Relaxed crystal structures

Ca5Y2O8 (Immm), relaxed in r2SCAN:
{"group": "Immm", "cell": {"a": 6.759, "b": 6.758, "c": 9.666}, "sites": [["Y", "2c", 0.5, 0.5, 0], ["Y", "2b", 0, 0.5, 0.5], ["Ca", "2d", 0.5, 0, 0.5], ["Ca", "8k", 0.25, 0.25, 0.25], ["O", "4i", 0, 0, 0.27], ["O", "4j", 0.5, 0, 0.2432], ["O", "8n", 0.2728, 0.258, 0]]}

Y2Cd5O8 (Immm), relaxed in r2SCAN:
{"group": "Immm", "cell": {"a": 6.548, "b": 6.741, "c": 9.55}, "sites": [["Y", "2c", 0.5, 0.5, 0], ["Y", "2b", 0, 0.5, 0.5], ["Cd", "2d", 0.5, 0, 0.5], ["Cd", "8k", 0.25, 0.25, 0.25], ["O", "4i", 0, 0, 0.2651], ["O", "4j", 0.5, 0, 0.2446], ["O", "8n", 0.2686, 0.2559, 0]]}

Y7V8O24 (P1), relaxed in r2SCAN:
{"group": "P1", "cell": {"a": 7.57, "b": 7.665, "c": 7.533, "alpha": 90.17, "beta": 90.06, "gamma": 92.85}, "sites": [["Y", "1a", 0.4555, 0.5245, 0.25], ["Y", "1a", 0.9667, 0.5372, 0.2475], ["Y", "1a", 0.4766, 0.0446, 0.2475], ["Y", "1a", 0.0368, 0.9842, 0.7507], ["Y", "1a", 0.5409, 0.4792, 0.7496], ["Y", "1a", 0.021, 0.4684, 0.749], ["Y", "1a", 0.5216, 0.9631, 0.7501], ["V", "1a", 0.2402, 0.2518, 0.0039], ["V", "1a", 0.7545, 0.7617, 0.0041], ["V", "1a", 0.7535, 0.2465, 0.0077], ["V", "1a", 0.2387, 0.7567, 0.004], ["V", "1a", 0.2392, 0.2498, 0.4883], ["V", "1a", 0.7562, 0.7632, 0.4924], ["V", "1a", 0.7534, 0.2454, 0.4946], ["V", "1a", 0.2416, 0.7561, 0.496], ["O", "1a", 0.798, 0.2803, 0.2408], ["O", "1a", 0.3198, 0.7881, 0.2515], ["O", "1a", 0.7106, 0.6802, 0.2501], ["O", "1a", 0.2195, 0.2092, 0.2562], ["O", "1a", 0.1826, 0.7234, 0.7461], ["O", "1a", 0.6803, 0.2206, 0.7556], ["O", "1a", 0.281, 0.3238, 0.7421], ["O", "1a", 0.7829, 0.8279, 0.7474], ["O", "1a", 0.1936, 0.4987, 0.0532], ["O", "1a", 0.6728, 0.0021, 0.0335], ["O", "1a", 0.4952, 0.3059, 0.0501], ["O", "1a", -0.003, 0.7904, 0.0401], ["O", "1a", 0.1926, 0.5045, 0.4449], ["O", "1a", 0.6737, 1.001, 0.4628], ["O", "1a", 0.5012, 0.3057, 0.4487], ["O", "1a", 0.9902, 0.791, 0.457], ["O", "1a", 0.7997, 0.5007, 0.9488], ["O", "1a", 0.292, 0.0123, 0.947], ["O", "1a", 0.4956, 0.6998, 0.9469], ["O", "1a", 0.9956, 0.2127, 0.9363], ["O", "1a", 0.7982, 0.5013, 0.5487], ["O", "1a", 0.2912, 0.0071, 0.5522], ["O", "1a", 0.5015, 0.6986, 0.5509], ["O", "1a", -0.0065, 0.2117, 0.5637]]}

Y3V4O12 (P21), relaxed in r2SCAN:
{"group": "P2_1", "cell": {"a": 7.554, "b": 7.577, "c": 7.488, "beta": 92}, "sites": [["Y", "2a", 0.2668, 0.2559, 0.216], ["Y", "2a", 0.286, 0.25, 0.7243], ["Y", "2a", 0.7803, 0.2447, 0.244], ["V", "2a", 0.0119, 0.9712, 0.0123], ["V", "2a", 0.0007, 0.0014, 0.505], ["V", "2a", 0.4992, 0.0001, 0.5005], ["V", "2a", 0.5008, 0.0034, 0.0014], ["O", "2a", 0.0325, 0.251, 0.5497], ["O", "2a", 0.5357, 0.2532, 0.0641], ["O", "2a", 0.4507, 0.2502, 0.4627], ["O", "2a", 0.9342, 0.2568, 0.9644], ["O", "2a", 0.2455, 0.0664, 0.963], ["O", "2a", 0.7527, 0.0253, 0.4452], ["O", "2a", 0.0355, 0.0681, 0.2488], ["O", "2a", 0.5338, 0.0391, 0.7584], ["O", "2a", 0.2427, 0.4452, 0.9545], ["O", "2a", 0.7514, 0.4728, 0.441], ["O", "2a", 0.0307, 0.4389, 0.2453], ["O", "2a", 0.532, 0.4642, 0.7569]]}

Y7V8O24 (P1), relaxed in r2SCAN:
{"group": "P1", "cell": {"a": 10.498, "b": 5.526, "c": 7.53, "alpha": 90.03, "beta": 90.04, "gamma": 89.22}, "sites": [["Y", "1a", 0.49, 0.065, 0.25], ["Y", "1a", 0.25, 0.5709, 0.2521], ["Y", "1a", 0.7593, 0.5645, 0.2517], ["Y", "1a", 0.0108, 0.9391, 0.7501], ["Y", "1a", 0.5092, 0.9389, 0.7526], ["Y", "1a", 0.2385, 0.4391, 0.7558], ["Y", "1a", 0.7453, 0.4425, 0.7509], ["V", "1a", 0.2408, 0.0109, 0.0147], ["V", "1a", 0.761, 0.0024, 0.0057], ["V", "1a", -0.004, 0.5001, 0.0111], ["V", "1a", 0.4995, 0.5044, 0.0009], ["V", "1a", 0.2444, 0.0083, 0.4967], ["V", "1a", 0.7592, 0.0053, 0.4955], ["V", "1a", 0.9977, 0.4934, 0.4935], ["V", "1a", 0.4995, 0.5027, 0.5016], ["O", "1a", 0.034, 0.4853, 0.2499], ["O", "1a", 0.5515, 0.4669, 0.2513], ["O", "1a", 0.2088, 0.9874, 0.245], ["O", "1a", 0.6974, 0.9672, 0.251], ["O", "1a", 0.9538, 0.5393, 0.7516], ["O", "1a", 0.4486, 0.5326, 0.7513], ["O", "1a", 0.8063, 0.0439, 0.7507], ["O", "1a", 0.3, 0.0356, 0.7595], ["O", "1a", 0.3405, 0.3108, 0.0563], ["O", "1a", 0.8341, 0.3226, 0.0352], ["O", "1a", 0.8911, 0.7988, 0.0411], ["O", "1a", 0.4007, 0.8027, 0.0552], ["O", "1a", 0.3473, 0.3061, 0.4481], ["O", "1a", 0.8329, 0.3167, 0.4649], ["O", "1a", 0.8895, 0.7953, 0.4636], ["O", "1a", 0.3979, 0.8094, 0.4459], ["O", "1a", 0.6506, 0.7155, 0.9429], ["O", "1a", 0.1493, 0.705, 0.9548], ["O", "1a", 0.0994, 0.2123, 0.9349], ["O", "1a", 0.5973, 0.1987, 0.9499], ["O", "1a", 0.647, 0.7055, 0.5542], ["O", "1a", 0.1532, 0.7077, 0.5491], ["O", "1a", 0.1031, 0.2165, 0.5628], ["O", "1a", 0.5999, 0.1891, 0.5537]]}

Y7Cr8O24 (Cm), relaxed in r2SCAN:
{"group": "Cm", "cell": {"a": 10.453, "b": 14.945, "c": 5.456, "beta": 90.67}, "sites": [["Y", "2a", 0, 0, 0], ["Y", "2a", 0.2416, 0, 0.5035], ["Y", "2a", 0.5097, 0, 0.0102], ["Y", "4b", 0.2576, 0.2518, 0.6317], ["Y", "4b", 0.492, 0.2489, 0.1285], ["Cr", "4b", 0.0053, 0.3766, 0.5699], ["Cr", "4b", 0.2456, 0.3801, 0.0741], ["Cr", "4b", 0.2486, 0.1252, 0.0667], ["Cr", "4b", 0.4929, 0.3796, 0.5591], ["O", "2a", 0.3023, 0, 0.1007], ["O", "2a", 0.4485, 0, 0.6051], ["O", "2a", 0.7933, 0, 0.0973], ["O", "2a", 0.9547, 0, 0.5892], ["O", "4b", 0.0477, 0.2477, 0.5403], ["O", "4b", 0.0883, 0.3921, 0.2566], ["O", "4b", 0.0955, 0.0983, 0.2641], ["O", "4b", 0.1458, 0.3943, 0.7815], ["O", "4b", 0.1485, 0.0991, 0.7635], ["O", "4b", 0.2019, 0.2509, 0.0393], ["O", "4b", 0.3471, 0.1487, 0.3741], ["O", "4b", 0.3519, 0.3423, 0.3532], ["O", "4b", 0.3982, 0.1519, 0.8621], ["O", "4b", 0.3989, 0.353, 0.8653]]}

Y7Co8O24 (Cm), relaxed in r2SCAN:
{"group": "Cm", "cell": {"a": 10.434, "b": 14.664, "c": 5.36, "beta": 90.06}, "sites": [["Y", "2a", 0, 0, 0], ["Y", "2a", 0.2401, 0, 0.498], ["Y", "2a", 0.5081, 0, -0.0014], ["Y", "4b", 0.2603, 0.2548, 0.6312], ["Y", "4b", 0.4945, 0.2515, 0.1246], ["Co", "4b", 0.0031, 0.3767, 0.5632], ["Co", "4b", 0.2454, 0.381, 0.084], ["Co", "4b", 0.2505, 0.1246, 0.0641], ["Co", "4b", 0.5005, 0.3775, 0.5627], ["O", "2a", 0.3009, 0, 0.0889], ["O", "2a", 0.4493, 0, 0.5913], ["O", "2a", 0.7872, 0, 0.1026], ["O", "2a", 0.9605, 0, 0.5887], ["O", "4b", 0.051, 0.2489, 0.5421], ["O", "4b", 0.0825, 0.3912, 0.263], ["O", "4b", 0.1002, 0.0996, 0.2612], ["O", "4b", 0.1364, 0.3935, 0.7724], ["O", "4b", 0.1516, 0.1007, 0.7669], ["O", "4b", 0.2093, 0.2499, 0.0495], ["O", "4b", 0.3475, 0.1491, 0.3691], ["O", "4b", 0.3634, 0.3449, 0.3588], ["O", "4b", 0.3977, 0.1519, 0.8567], ["O", "4b", 0.4033, 0.3552, 0.8574]]}

Y7Cr8O24 (Pm), relaxed in r2SCAN:
{"group": "Pm", "cell": {"a": 7.525, "b": 7.486, "c": 7.583, "beta": 92.22}, "sites": [["Y", "1a", 0, 0, 0], ["Y", "1a", 0.0158, 0, 0.5117], ["Y", "1a", 0.4956, 0, 0.4992], ["Y", "1a", 0.5149, 0, 0.0184], ["Y", "1b", 0.4479, 0.5, 0.577], ["Y", "1b", 0.9373, 0.5, 0.5576], ["Y", "1b", 0.9545, 0.5, 0.0719], ["Cr", "2c", 0.2291, 0.2579, 0.2814], ["Cr", "2c", 0.2302, 0.2542, 0.7959], ["Cr", "2c", 0.7177, 0.2585, 0.2845], ["Cr", "2c", 0.7197, 0.252, 0.7886], ["O", "1a", 0.165, 0, 0.2549], ["O", "1a", 0.2629, 0, 0.8521], ["O", "1a", 0.6632, 0, 0.7531], ["O", "1a", 0.7599, 0, 0.3493], ["O", "1b", 0.187, 0.5, 0.7232], ["O", "1b", 0.2808, 0.5, 0.3251], ["O", "1b", 0.6992, 0.5, 0.2298], ["O", "1b", 0.7962, 0.5, 0.8183], ["O", "2c", 0.1569, 0.2843, 0.033], ["O", "2c", 0.2731, 0.202, 0.5385], ["O", "2c", 0.4746, 0.1869, 0.247], ["O", "2c", 0.4756, 0.2952, 0.8221], ["O", "2c", 0.6748, 0.3041, 0.5346], ["O", "2c", 0.7696, 0.1989, 0.0377], ["O", "2c", 0.9737, 0.1993, 0.7352], ["O", "2c", 0.9753, 0.2983, 0.3356]]}

Y7Cr8O24 (Cm), relaxed in r2SCAN:
{"group": "Cm", "cell": {"a": 10.91, "b": 14.927, "c": 5.236, "beta": 89.33}, "sites": [["Y", "2a", 0.533, 0, 0.983], ["Y", "2a", 0.2791, 0, 0.5236], ["Y", "2a", 0.7892, 0, 0.5062], ["Y", "4b", 0.9707, 0.2484, 0.0214], ["Y", "4b", 0.2211, 0.2514, 0.4883], ["Cr", "4b", 0.0072, 0.119, 0.51], ["Cr", "4b", 0.5006, 0.1249, 0.4996], ["Cr", "4b", 0.2454, 0.1207, 0.0066], ["Cr", "4b", 0.756, 0.1239, -0.0067], ["O", "2a", 0.2363, 0, 0.0994], ["O", "2a", 0.7334, 0, 0.0987], ["O", "2a", 0.9951, 0, 0.4171], ["O", "2a", 0.4806, 0, 0.3945], ["O", "4b", 0.2657, 0.2487, 0.9093], ["O", "4b", 0.0159, 0.2491, 0.6035], ["O", "4b", 0.1605, 0.1081, 0.6857], ["O", "4b", 0.6527, 0.0985, 0.6927], ["O", "4b", 0.8976, 0.1053, 0.7887], ["O", "4b", 0.399, 0.0982, 0.806], ["O", "4b", 0.3519, 0.1514, 0.299], ["O", "4b", 0.8543, 0.1479, 0.3], ["O", "4b", 0.1059, 0.1581, 0.2175], ["O", "4b", 0.6032, 0.1489, 0.1916]]}
